Relaxed surfaces of Rb3CsV4F12 (P63/mmc)

Miller indices refer to the conventional cell with roughly a = 6.0 Å, c = 20.6 Å. A slab's termination, or an adsorbate's site, needn't be the most stable one. Unless it was free, the lattice is the bulk crystal's, which may come from another functional.

A (11-25) slab (10 Cs, 120 F, 30 Rb and 40 V atoms, net moment 0.8 μB), relaxed in r2SCAN+U with the first 79 atoms held:
200
Lattice="10.5327 0 0 5.2663 25.4701 0 0 0 29.5586" pbc="T T F"
V 8.777 1.881 12.42
V 14.044 17.268 12.498
Cs 5.266 22.31 12.459
F 10.372 22.31 12.459
F 7.819 9.492 12.571
Rb 8.777 12.453 12.706
F 14.841 25.439 12.719
F 3.35 12.621 12.83
V 7.022 7.588 12.876
F 9.575 25.273 12.942
Rb 5.266 2.753 13.069
F 10.533 2.753 13.069
F 7.9 15.489 13.069
F 13.166 15.489 13.069
F 6.224 5.704 13.196
F 12.449 18.356 13.308
V 8.777 23.389 13.262
F 11.491 5.538 13.419
Rb 7.022 18.524 13.432
V 12.288 13.709 13.64
F 7.98 21.485 13.567
V 1.755 3.626 13.718
F 5.427 8.667 13.679
Cs 10.533 8.667 13.679
F 13.246 21.319 13.79
F 11.491 11.796 13.938
Rb 12.288 24.281 13.926
V 14.044 19.416 14.096
F 7.182 24.448 14.05
F 6.224 11.63 14.162
F 2.633 1.846 14.289
F 7.9 1.846 14.289
Rb 5.266 14.581 14.289
F 10.533 14.581 14.289
F 4.308 17.532 14.416
F 3.35 4.714 14.527
V 7.022 9.746 14.482
F 9.575 17.366 14.639
Rb 8.777 4.881 14.652
F 7.819 7.843 14.787
V 3.511 0.066 14.859
V 8.777 15.454 14.938
F 5.106 20.495 14.899
Cs 10.533 20.495 14.899
F 2.553 7.677 15.01
Rb 3.511 10.638 15.145
F 9.575 23.624 15.158
V 1.755 5.773 15.316
F 8.617 10.806 15.27
F 14.841 23.458 15.381
F 5.266 0.939 15.509
Rb 10.533 0.939 15.509
F 7.9 13.674 15.509
F 13.166 13.674 15.509
F 0.958 3.89 15.636
F 7.182 16.542 15.747
V 14.044 21.574 15.701
F 6.224 3.723 15.859
Rb 12.288 16.709 15.872
F 13.246 19.67 16.007
Cs 5.266 6.852 16.118
F 10.693 6.852 16.118
V 7.022 11.894 16.079
V 7.022 1.811 16.158
F 7.98 19.505 16.23
F 6.224 9.981 16.378
Rb 7.022 22.466 16.365
V 8.777 17.601 16.535
F 12.449 22.633 16.49
F 11.491 9.815 16.601
F 2.633 0.031 16.728
F 7.9 0.031 16.728
F 5.266 12.766 16.728
Rb 10.533 12.766 16.728
V 1.755 7.932 16.921
F 9.575 15.717 16.855
F 8.617 2.899 16.967
Rb 3.511 3.066 17.091
F 4.308 15.551 17.079
F 10.708 6.081 8.385
F 11.316 8.966 8.637
F 12.357 22.14 8.594
Cs 10.427 12.326 8.9
F 5.171 12.631 8.876
F 13.229 24.881 8.933
V 1.697 7.114 9.039
Rb 7.119 2.443 9.257
V 13.952 22.936 9.287
Rb 8.787 7.79 9.412
F 6.088 15.291 9.369
F 7.902 5.1 9.515
V 6.82 13.37 9.532
F 10.416 18.045 9.532
F 7.767 11.638 9.59
F 3.258 8.313 9.742
Rb 5.221 18.531 9.721
F 14.733 21.191 9.659
F 2.608 5.394 9.754
F 9.625 20.887 9.821
Cs 10.457 23.994 9.802
F 4.245 1.801 9.888
F 5.022 24.066 10.004
V 3.548 3.635 10.095
F 2.427 11.37 10.102
V 8.861 18.996 10.166
F 8.526 14.329 10.285
V 12.221 9.435 10.431
Rb 3.591 14.353 10.415
F 9.6 1.675 10.513
Rb 12.235 20.01 10.547
F 5.313 4.339 10.613
F 13.361 17.159 10.627
F 7.829 17.338 10.741
Rb 10.403 4.678 10.755
V 14.049 25.224 10.789
F 11.5 7.538 10.906
Cs 5.284 10.416 10.857
F 7.217 20.098 10.897
F 6.258 7.335 10.977
F 13.217 23.366 11.133
V 7.031 15.51 11.192
V 6.996 5.387 11.275
F 10.653 10.561 11.256
F 8.006 23.197 11.364
Rb 1.685 0.454 11.524
F 6.268 13.582 11.483
F 7.179 0.831 11.596
V 8.761 21.251 11.644
F 11.483 13.494 11.702
F 2.477 3.36 11.758
Rb 10.595 16.485 11.817
F 7.852 3.646 11.969
V 12.277 11.594 12.031
F 5.307 16.389 11.955
F 8.596 6.491 12.089
F 9.487 19.36 12.073
Rb 3.562 6.871 12.205
F 4.328 19.173 12.218
F 2.558 9.709 12.322
F 2.534 6.007 17.246
V 14.046 23.736 17.301
V 3.514 13.639 17.352
Cs 5.243 18.694 17.426
F 10.336 18.685 17.412
F 7.757 5.829 17.523
Rb 8.826 8.686 17.504
F 14.861 21.82 17.589
F 3.356 8.968 17.706
V 6.976 3.912 17.799
F 2.612 11.846 17.83
Rb 10.586 24.54 17.788
F 9.534 21.703 17.896
F 5.245 24.71 17.943
F 6.232 1.991 18.065
F 7.748 12.13 18.063
F 12.43 14.653 18.187
Rb 6.9 15.07 18.208
V 8.729 19.767 18.171
F 1.059 2.103 18.445
F 7.988 17.835 18.433
V 12.309 10.09 18.548
V 1.741 0.077 18.629
F 5.377 4.996 18.607
Cs 10.465 5.067 18.602
F 13.175 17.573 18.64
F 11.543 8.131 18.824
Rb 12.238 20.421 18.796
Rb 5.132 10.799 18.884
F 7.151 20.929 18.901
V 3.501 15.726 19.006
F 6.164 7.992 19.076
F 7.768 23.694 19.115
F 10.6 11.1 19.239
F 13.243 23.869 19.164
Rb 8.744 1.133 19.338
F 4.347 13.81 19.264
F 3.359 1.106 19.417
V 6.965 6.058 19.45
F 7.818 4.162 19.663
V 8.854 11.881 19.698
V 8.672 21.991 19.721
F 5.018 16.851 19.792
Rb 3.496 6.764 19.927
F 9.594 13.681 19.912
F 8.569 7.225 20.05
Cs 10.422 16.818 19.968
F 9.513 20.168 20.034
F 7.831 10.144 20.071
F 4.112 19.773 20.124
Rb 4.971 22.332 20.136
V 1.979 2.304 20.238
F 2.782 10.392 20.264
F 2.2 4.211 20.392
F 0.975 0.53 20.515
Rb 12.443 13.043 20.532
V 13.891 17.965 20.535
V 7.123 8.388 20.831
F 13.169 15.973 20.852
F 12.208 18.78 21.105
F 6.192 6.64 21.294

A (11-25) slab (10 Cs, 120 F, 30 Rb and 40 V atoms, net moment 0.4 μB), relaxed in r2SCAN+U with the first 79 atoms held:
200
Lattice="10.5327 0 0 5.2663 25.4701 0 0 0 29.5586" pbc="T T F"
F 4.308 5.413 12.48
Rb 14.044 17.898 12.467
V 12.288 13.033 12.637
F 8.617 18.065 12.592
F 9.575 5.247 12.703
F 5.266 8.198 12.83
Rb 10.533 8.198 12.83
F 7.9 20.933 12.83
F 13.166 20.933 12.83
V 8.777 3.363 13.023
F 11.491 11.149 12.957
F 7.182 23.801 13.069
F 6.224 10.983 13.181
Rb 12.288 23.968 13.193
F 7.98 1.46 13.329
Cs 5.266 14.112 13.44
F 10.693 14.112 13.44
V 7.022 19.153 13.401
V 7.022 9.071 13.479
F 2.713 1.294 13.552
Rb 1.755 4.255 13.687
F 6.224 17.241 13.7
F 7.182 4.423 13.811
F 11.491 17.075 13.923
V 8.777 24.86 13.857
F 2.633 7.291 14.05
F 7.9 7.291 14.05
F 5.266 20.026 14.05
Rb 10.533 20.026 14.05
V 12.288 15.191 14.243
F 9.575 22.977 14.177
F 8.617 10.158 14.289
Rb 3.511 10.326 14.413
F 14.841 22.81 14.4
F 13.086 13.287 14.548
V 8.777 5.511 14.621
F 5.106 0.469 14.66
Cs 10.533 0.469 14.66
V 14.044 20.898 14.699
F 7.819 13.121 14.771
F 9.575 3.598 14.919
Rb 8.777 16.083 14.907
F 13.883 16.25 15.031
F 4.308 3.432 15.143
V 7.022 11.218 15.077
Rb 5.266 6.383 15.27
F 10.533 6.383 15.27
F 7.9 19.118 15.27
F 13.166 19.118 15.27
F 6.224 9.334 15.397
V 3.511 1.548 15.463
F 12.449 21.986 15.509
F 11.491 9.168 15.62
Rb 7.022 22.153 15.633
V 12.288 17.338 15.84
F 7.98 25.115 15.768
V 1.755 7.256 15.919
F 5.427 12.297 15.88
Cs 10.533 12.297 15.88
F 13.246 24.949 15.991
Rb 7.022 2.44 16.126
F 11.491 15.426 16.139
F 1.916 2.608 16.251
V 14.044 23.045 16.297
F 6.224 15.26 16.362
F 2.633 5.476 16.49
F 7.9 5.476 16.49
Rb 5.266 18.211 16.49
F 10.533 18.211 16.49
F 14.841 21.162 16.617
F 3.35 8.344 16.728
V 7.022 13.376 16.682
F 9.575 20.996 16.84
Rb 8.777 8.511 16.853
F 7.819 11.472 16.988
V 3.511 3.696 17.06
V 8.777 19.083 17.139
F 5.106 24.125 17.099
Cs 10.533 24.125 17.099
F 6.108 14.405 8.322
F 1.668 2.163 8.481
F 2.648 4.98 8.702
V 7.032 12.571 8.687
Cs 5.183 17.86 8.682
F 10.469 17.956 8.673
V 3.371 2.985 9.024
Rb 1.913 7.951 9.033
F 11.404 20.656 9.103
F 2.775 10.612 9.295
V 12.141 18.705 9.322
F 4.132 1.162 9.421
F 13.111 16.919 9.45
Rb 10.186 24.029 9.426
F 9.513 0.83 9.513
F 7.809 10.851 9.487
F 8.511 13.713 9.503
Cs 10.452 4.21 9.62
F 9.578 7.31 9.657
Rb 3.441 14.036 9.688
F 5.032 4.106 9.771
V 8.838 9.124 9.852
F 7.682 16.798 9.866
V 13.988 24.484 9.881
F 13.859 19.73 10.083
V 6.947 14.861 10.156
Rb 8.936 19.747 10.198
F 4.349 7.154 10.293
F 10.602 9.863 10.322
F 13.289 22.681 10.278
F 7.956 22.572 10.4
V 3.512 5.236 10.548
F 6.138 12.963 10.51
F 7.172 0.008 10.61
Rb 5.137 10.165 10.66
F 11.541 12.826 10.731
Rb 1.763 0.597 10.816
Cs 10.5 15.902 10.756
F 2.654 3.386 10.924
V 12.341 20.926 10.914
V 12.305 10.873 11.018
F 5.372 15.983 10.967
F 7.986 3.123 11.122
F 11.569 19.03 11.276
V 8.734 1.216 11.387
Rb 6.907 5.934 11.352
F 1.901 6.303 11.36
F 7.746 8.838 11.494
F 6.226 18.937 11.454
F 10.619 21.885 11.621
F 14.877 24.753 11.64
F 2.61 9.113 11.718
V 6.998 17.03 11.794
Rb 5.362 21.905 11.844
F 3.357 11.992 11.853
Rb 8.836 12.287 12.048
F 9.591 24.627 11.966
F 10.334 2.278 12.141
F 7.781 15.128 12.052
Cs 5.24 2.312 12.162
V 3.512 7.325 12.207
F 13.075 14.945 12.316
V 8.797 22.7 12.255
F 4.341 1.793 17.333
F 2.534 11.247 17.254
Rb 3.54 14.071 17.334
F 9.461 1.604 17.472
F 8.598 14.466 17.464
F 5.25 4.663 17.632
V 12.257 9.353 17.559
F 7.859 17.317 17.591
F 11.499 7.429 17.82
F 13.013 17.621 17.798
Rb 10.57 4.622 17.858
V 14.021 25.184 17.916
F 7.179 20.133 17.961
Rb 12.221 20.499 18.04
F 6.309 7.52 18.249
F 13.269 23.233 18.191
F 10.657 10.421 18.299
V 7.006 15.569 18.289
V 6.997 5.498 18.374
F 7.94 23.069 18.418
F 7.19 0.852 18.64
Cs 5.253 10.611 18.578
F 6.255 13.624 18.576
F 11.513 13.413 18.676
F 7.737 3.628 18.784
Rb 10.412 16.26 18.779
V 8.778 21.213 18.767
F 2.836 3.805 18.941
Rb 1.661 1.004 19.025
F 5.347 16.656 18.966
F 9.6 19.299 19.045
Rb 3.489 6.606 19.126
F 8.581 6.527 19.202
V 12.222 11.489 19.175
V 8.818 1.989 19.372
F 2.555 9.587 19.422
V 14.102 17.349 19.445
F 4.223 19.199 19.64
F 10.27 22.386 19.561
F 9.604 0.101 19.736
F 13.213 15.559 19.747
Rb 5.202 2.392 19.844
F 3.282 12.647 19.808
Cs 5.169 22.426 19.759
F 9.444 25.239 19.888
F 10.369 2.938 20.02
F 7.931 15.847 20.042
V 7.156 7.652 20.096
Rb 8.851 13.125 20.229
F 6.193 5.839 20.257
Rb 7.152 18.497 20.313
V 8.663 23.504 20.261
V 12.294 13.874 20.501
F 7.094 9.487 20.564
F 7.954 21.568 20.621
F 7.074 24.294 20.948
F 11.405 12.105 20.978
F 10.806 14.94 21.147

A (11-25) slab (10 Cs, 120 F, 30 Rb and 40 V atoms, net moment 0.7 μB), relaxed in r2SCAN+U with the first 79 atoms held:
200
Lattice="10.5327 0 0 5.2663 25.4701 0 0 0 29.5586" pbc="T T F"
F 4.308 5.413 12.48
Rb 14.044 17.898 12.467
V 12.288 13.033 12.637
F 8.617 18.065 12.592
F 9.575 5.247 12.703
F 5.266 8.198 12.83
Rb 10.533 8.198 12.83
F 7.9 20.933 12.83
F 13.166 20.933 12.83
V 8.777 3.363 13.023
F 11.491 11.149 12.957
F 7.182 23.801 13.069
F 6.224 10.983 13.181
Rb 12.288 23.968 13.193
F 7.98 1.46 13.329
Cs 5.266 14.112 13.44
F 10.693 14.112 13.44
V 7.022 19.153 13.401
V 7.022 9.071 13.479
F 2.713 1.294 13.552
Rb 1.755 4.255 13.687
F 6.224 17.241 13.7
F 7.182 4.423 13.811
F 11.491 17.075 13.923
V 8.777 24.86 13.857
F 2.633 7.291 14.05
F 7.9 7.291 14.05
F 5.266 20.026 14.05
Rb 10.533 20.026 14.05
V 12.288 15.191 14.243
F 9.575 22.977 14.177
F 8.617 10.158 14.289
Rb 3.511 10.326 14.413
F 14.841 22.81 14.4
F 13.086 13.287 14.548
V 8.777 5.511 14.621
F 5.106 0.469 14.66
Cs 10.533 0.469 14.66
V 14.044 20.898 14.699
F 7.819 13.121 14.771
F 9.575 3.598 14.919
Rb 8.777 16.083 14.907
F 13.883 16.25 15.031
F 4.308 3.432 15.143
V 7.022 11.218 15.077
Rb 5.266 6.383 15.27
F 10.533 6.383 15.27
F 7.9 19.118 15.27
F 13.166 19.118 15.27
F 6.224 9.334 15.397
V 3.511 1.548 15.463
F 12.449 21.986 15.509
F 11.491 9.168 15.62
Rb 7.022 22.153 15.633
V 12.288 17.338 15.84
F 7.98 25.115 15.768
V 1.755 7.256 15.919
F 5.427 12.297 15.88
Cs 10.533 12.297 15.88
F 13.246 24.949 15.991
Rb 7.022 2.44 16.126
F 11.491 15.426 16.139
F 1.916 2.608 16.251
V 14.044 23.045 16.297
F 6.224 15.26 16.362
F 2.633 5.476 16.49
F 7.9 5.476 16.49
Rb 5.266 18.211 16.49
F 10.533 18.211 16.49
F 14.841 21.162 16.617
F 3.35 8.344 16.728
V 7.022 13.376 16.682
F 9.575 20.996 16.84
Rb 8.777 8.511 16.853
F 7.819 11.472 16.988
V 3.511 3.696 17.06
V 8.777 19.083 17.139
F 5.106 24.125 17.099
Cs 10.533 24.125 17.099
F 6.109 14.394 8.318
F 1.697 2.165 8.458
F 2.654 4.965 8.701
V 7.031 12.568 8.693
Cs 5.188 17.909 8.695
F 10.473 17.957 8.674
V 3.381 2.979 9.023
Rb 1.902 7.933 9.033
F 11.399 20.658 9.106
F 2.77 10.593 9.295
V 12.145 18.714 9.319
F 4.143 1.172 9.424
Rb 10.253 24.018 9.435
F 9.534 0.851 9.52
F 7.787 10.83 9.465
F 8.51 13.701 9.501
F 13.121 16.925 9.457
Cs 10.439 4.155 9.594
F 9.586 7.311 9.649
Rb 3.433 14.08 9.692
F 5.031 4.102 9.767
V 8.836 9.115 9.849
V 14.005 24.484 9.841
F 7.682 16.789 9.865
F 13.86 19.74 10.085
V 6.946 14.858 10.153
Rb 8.938 19.771 10.192
F 4.346 7.149 10.292
F 10.591 9.869 10.33
F 7.974 22.571 10.398
F 13.234 22.72 10.362
V 3.51 5.23 10.55
F 6.135 12.955 10.505
F 7.187 0.017 10.631
Rb 5.131 10.155 10.661
F 11.541 12.825 10.731
Rb 1.751 0.553 10.787
Cs 10.501 15.929 10.765
F 2.659 3.377 10.915
V 12.335 20.93 10.921
V 12.303 10.87 11.016
F 5.374 15.978 10.965
F 7.988 3.132 11.124
Rb 6.909 5.912 11.348
F 11.577 19.019 11.276
V 8.742 1.213 11.388
F 1.902 6.3 11.363
F 7.746 8.841 11.494
F 6.226 18.931 11.455
F 10.606 21.861 11.64
F 14.864 24.761 11.646
F 2.606 9.111 11.723
V 6.999 17.028 11.793
Rb 5.346 21.937 11.822
F 3.355 11.99 11.852
Rb 8.843 12.29 12.048
F 7.78 15.122 12.05
F 9.589 24.629 11.967
Cs 5.249 2.276 12.14
F 10.342 2.288 12.149
V 3.512 7.322 12.206
F 13.077 14.945 12.319
V 8.795 22.7 12.254
F 4.339 1.799 17.337
F 2.533 11.243 17.255
Rb 3.537 14.08 17.327
F 9.463 1.608 17.478
F 8.596 14.467 17.468
F 5.248 4.661 17.635
V 12.258 9.351 17.557
F 7.858 17.313 17.591
Rb 10.57 4.605 17.829
F 11.501 7.431 17.821
F 13.016 17.622 17.799
V 14.021 25.185 17.914
F 7.178 20.129 17.964
Rb 12.213 20.504 18.025
F 6.308 7.516 18.247
F 13.27 23.237 18.193
F 10.662 10.419 18.3
V 7.006 15.569 18.286
V 6.997 5.494 18.374
F 7.939 23.064 18.415
F 7.195 0.858 18.649
Cs 5.256 10.609 18.571
F 6.255 13.631 18.576
F 11.513 13.404 18.671
F 7.738 3.625 18.794
Rb 10.415 16.268 18.779
V 8.778 21.211 18.767
F 2.835 3.806 18.935
Rb 1.662 0.976 19
F 5.344 16.644 18.956
F 9.6 19.294 19.045
Rb 3.489 6.602 19.127
F 8.58 6.525 19.2
V 12.223 11.488 19.174
V 8.82 1.99 19.371
F 2.554 9.587 19.418
V 14.104 17.349 19.447
F 10.272 22.381 19.558
F 9.597 0.111 19.738
F 13.205 15.561 19.741
F 4.248 19.187 19.663
Cs 5.173 22.413 19.75
F 3.281 12.643 19.8
Rb 5.191 2.378 19.851
F 9.439 25.242 19.889
F 10.371 2.935 20.008
F 7.924 15.843 20.036
V 7.155 7.65 20.094
Rb 8.851 13.125 20.228
F 6.193 5.836 20.257
Rb 7.148 18.505 20.314
V 8.661 23.5 20.261
V 12.292 13.874 20.497
F 7.094 9.485 20.561
F 7.951 21.558 20.62
F 7.064 24.292 20.94
F 11.406 12.098 20.971
F 10.799 14.936 21.144

A (10-14) slab (6 Cs, 72 F, 18 Rb and 24 V atoms, net moment 1.6 μB), relaxed in r2SCAN+U with the first 50 atoms held:
120
Lattice="6.0811 0 0 0 29.3489 0 0 0 27.4924" pbc="T T F"
V 0 18.512 11.743
F 1.52 5.225 11.913
F 4.561 5.225 11.913
F 1.52 19.899 11.913
F 4.561 19.899 11.913
F 1.381 27.294 11.857
F 4.7 27.294 11.857
F 1.659 12.504 11.969
F 4.422 12.504 11.969
V 3.041 21.286 12.082
V 0 28.803 12.267
F 1.659 22.803 12.5
F 4.422 22.803 12.5
F 1.381 0.946 12.659
F 4.7 0.946 12.659
Rb 0 14.902 13.065
F 0 7.441 13.167
Rb 3.041 7.701 13.205
V 0 5.352 13.304
F 3.041 14.932 13.327
V 3.041 12.868 13.489
F 3.041 10.787 13.635
F 0 3.335 13.746
Rb 3.041 3.335 13.746
Cs 0 10.672 13.746
F 0 18.009 13.746
Rb 3.041 18.009 13.746
Cs 0 25.346 13.746
F 3.041 25.231 13.858
V 3.041 23.15 14.003
V 0 1.317 14.188
F 3.041 21.086 14.166
Rb 3.041 28.317 14.287
F 0 28.577 14.325
Rb 0 21.116 14.427
F 1.381 5.724 14.833
F 4.7 5.724 14.833
F 1.659 13.215 14.992
F 4.422 13.215 14.992
V 0 7.215 15.225
V 3.041 14.732 15.41
F 1.659 23.514 15.524
F 4.422 23.514 15.524
F 1.52 1.445 15.58
F 4.561 1.445 15.58
F 1.381 8.724 15.636
F 4.7 8.724 15.636
F 1.52 16.119 15.58
F 4.561 16.119 15.58
V 0 17.506 15.749
F 0.001 23.148 7.799
F 1.683 2.012 8.29
F 4.4 2.037 8.273
V 0.002 24.93 8.388
F 1.804 16.598 8.531
V 3.033 3.241 8.602
F 1.083 9.055 8.596
F 1.337 26.413 8.846
F 4.747 26.412 8.846
F 1.699 4.69 8.997
F 4.333 4.731 8.969
F 2.9 11.225 9.505
Rb 3.057 18.866 9.518
Cs 3.044 28.979 9.501
V 2.721 9.126 9.673
Rb 0.016 11.526 9.669
F 0.093 18.735 9.678
V 0.267 16.621 9.758
F 0.071 14.622 9.906
Rb 6.026 6.962 9.987
Cs 3.116 14.589 10.105
F 3.044 21.661 10.111
F 2.925 7.158 10.177
Rb 0.01 21.778 10.186
F 0.001 28.966 10.211
V 0.001 26.904 10.333
F 0.002 24.786 10.42
Rb 6.076 2.622 10.471
V 3.025 5.129 10.527
F 3.058 3.039 10.579
Rb 3.043 24.922 10.828
F 4.359 9.512 10.992
F 4.78 16.957 11.191
F 1.643 9.539 11.349
F 1.396 17.007 11.427
V 3.045 11.009 11.555
V 3.043 25.015 15.931
F 1.633 26.474 16.158
F 1.364 19.016 16.269
F 4.71 19.012 16.264
F 4.358 26.51 16.51
Rb 3.041 11.091 16.63
Rb 6.08 3.824 16.714
V 3.023 1.558 16.988
F 3.08 3.686 17.076
F 0.001 11.202 17.078
V 0 9.09 17.162
F 0.001 7.008 17.288
Rb 0 14.182 17.263
Cs 3.029 21.448 17.268
F 2.917 28.864 17.292
F 3.04 14.346 17.388
Rb 6.017 28.995 17.428
F 6.071 21.359 17.504
Cs 3.042 7.021 17.799
F 6.079 17.273 17.827
V 6.071 19.382 17.819
Rb 6.079 24.538 17.815
V 2.72 26.901 17.821
Rb 3.038 17.039 17.922
F 2.895 24.793 17.984
F 4.362 1.873 18.523
F 1.659 1.952 18.485
F 1.338 9.565 18.646
F 4.745 9.565 18.646
F 1.084 26.964 18.905
V 3.041 3.334 19.081
V 0.001 11.048 19.109
F 0 12.839 19.673
F 3.044 5.03 19.896

A (10-13) slab (6 Cs, 72 F, 18 Rb and 24 V atoms, net moment 1.7 μB), relaxed in r2SCAN+U with the first 48 atoms held:
120
Lattice="6.0811 0 0 3.0405 25.8305 0 0 0 30.0906" pbc="T T F"
F 1.52 0.031 12.59
F 4.561 0.031 12.59
F 3.041 9.841 12.611
Rb 3.041 12.946 12.59
F 6.081 12.946 12.59
F 3.041 16.051 12.568
Rb 6.081 16.118 12.823
V 3.041 7.821 13.065
F 6.081 2.403 13.517
Rb 3.041 2.666 13.517
F 3.041 5.781 13.504
Cs 6.081 5.683 13.631
F 4.422 18.647 13.568
F 7.74 18.647 13.568
V 3.041 20.199 13.76
V 6.081 0.354 13.949
F 4.422 21.732 13.936
F 7.74 21.732 13.936
F 1.659 8.378 14.504
F 4.422 8.378 14.504
V 6.081 12.733 14.644
V 3.041 9.938 14.702
F 1.52 11.335 14.673
F 4.561 11.335 14.673
F 3.041 24.251 14.673
Rb 6.081 24.251 14.673
F 4.7 14.293 14.842
F 7.462 14.293 14.842
F 1.381 0.939 15.409
F 4.7 0.939 15.409
V 3.041 22.317 15.397
V 6.081 2.472 15.586
Cs 3.041 16.988 15.714
F 1.381 4.024 15.778
F 4.7 4.024 15.778
F 6.081 16.89 15.841
Rb 6.081 20.005 15.828
F 3.041 20.268 15.829
V 6.081 14.85 16.281
Rb 3.041 6.553 16.523
F 6.081 12.83 16.735
F 6.081 6.62 16.777
F 3.041 9.725 16.756
Rb 6.081 9.725 16.756
F 4.561 22.64 16.756
F 7.601 22.64 16.756
Rb 3.041 12.897 16.989
V 6.081 4.6 17.232
F 6.075 13.022 8.428
Rb 3.036 13.148 8.394
F 3.037 15.81 8.467
V 6.069 10.927 8.705
Rb 6.08 16.242 8.718
F 1.088 3.346 8.753
F 6.08 21.665 8.868
F 6.072 9.012 9.288
F 2.898 5.634 9.357
V 6.086 23.466 9.415
Rb 6.081 5.919 9.488
Cs 3.028 8.98 9.542
F 7.404 24.999 9.744
V 2.722 3.569 9.817
F 4.705 24.923 9.789
F 1.356 11.498 10.207
F 4.714 11.503 10.212
Rb 6.015 1.565 10.521
V 6.079 13.067 10.514
V 3.039 15.901 10.487
F 2.919 1.695 10.611
F 4.571 14.48 10.555
F 7.59 14.478 10.555
F 4.46 17.436 10.707
F 7.701 17.436 10.708
F 4.358 4.145 11.06
V 6.064 25.547 11.212
F 1.64 4.232 11.403
V 3.048 5.711 11.422
Cs 6.082 20.155 11.394
F 6.122 23.43 11.452
F 1.664 7.261 11.61
F 4.424 7.269 11.584
F 3.041 20.14 11.689
Rb 3.042 23.353 11.806
V 3.041 18.075 12.091
Rb 6.079 9.764 12.339
F 6.081 2.564 17.644
F 4.684 15.425 17.706
F 7.453 15.412 17.757
F 6.099 24.999 17.775
Rb 3.037 25.44 17.812
V 6.074 16.963 17.923
F 4.677 18.455 17.923
V 6.064 22.934 18.114
Cs 3.045 2.706 18.327
F 7.382 18.53 18.281
F 1.374 5.28 18.612
F 4.711 5.294 18.615
F 5.961 20.978 18.75
V 6.093 6.806 18.788
F 1.468 8.244 18.844
F 4.676 8.294 18.902
V 3.046 9.603 18.865
Rb 2.978 21.188 18.894
F 1.639 11.141 18.952
F 4.316 11.272 19.154
V 5.746 19.102 19.526
F 7.369 23.549 19.604
F 4.742 23.588 19.569
V 6.074 25.076 19.757
F 1.686 0.496 19.906
F 4.402 0.47 19.928
Cs 5.974 13.787 19.902
Rb 3.007 16.75 19.864
F 5.907 17.045 19.987
F 2.966 13.81 20.14
V 2.765 11.85 20.519
F 4.113 19.34 20.587
F 2.935 9.808 20.925
Rb 6.05 9.815 20.964
F 7.317 12.072 21.745
